Relaxed structures from a DFT study of a free-standing 3.11 nm thick (111) film of Ir (Fm-3m); 14 atomic layers

They can include metastable forms, forms that only their symmetry keeps from distorting, and reference structures, such as a clean host or a free molecule. Many lattices were held, and may come from another functional.

A film (14 Ir atoms), relaxed in PBEsol:
14
Lattice="2.724 0 0 1.362 2.3591 0 0 0 43.9" pbc="T T F"
Ir 1.362 0.786 7.646
Ir 0 0 9.805
Ir 2.724 1.573 12.004
Ir 1.362 0.786 14.216
Ir 0 0 16.427
Ir 2.724 1.573 18.636
Ir 1.362 0.786 20.846
Ir 0 0 23.054
Ir 2.724 1.573 25.264
Ir 1.362 0.786 27.473
Ir 0 0 29.684
Ir 2.724 1.573 31.896
Ir 1.362 0.786 34.095
Ir 0 0 36.254

A film (14 Ir atoms), relaxed in r2SCAN:
14
Lattice="2.724 0 0 1.362 2.3591 0 0 0 43.9" pbc="T T F"
Ir 1.362 0.786 7.545
Ir 0 0 9.719
Ir 2.724 1.573 11.929
Ir 1.362 0.786 14.163
Ir 0 0 16.384
Ir 2.724 1.573 18.61
Ir 1.362 0.786 20.836
Ir 0 0 23.064
Ir 2.724 1.573 25.29
Ir 1.362 0.786 27.516
Ir 0 0 29.737
Ir 2.724 1.573 31.971
Ir 1.362 0.786 34.181
Ir 0 0 36.355
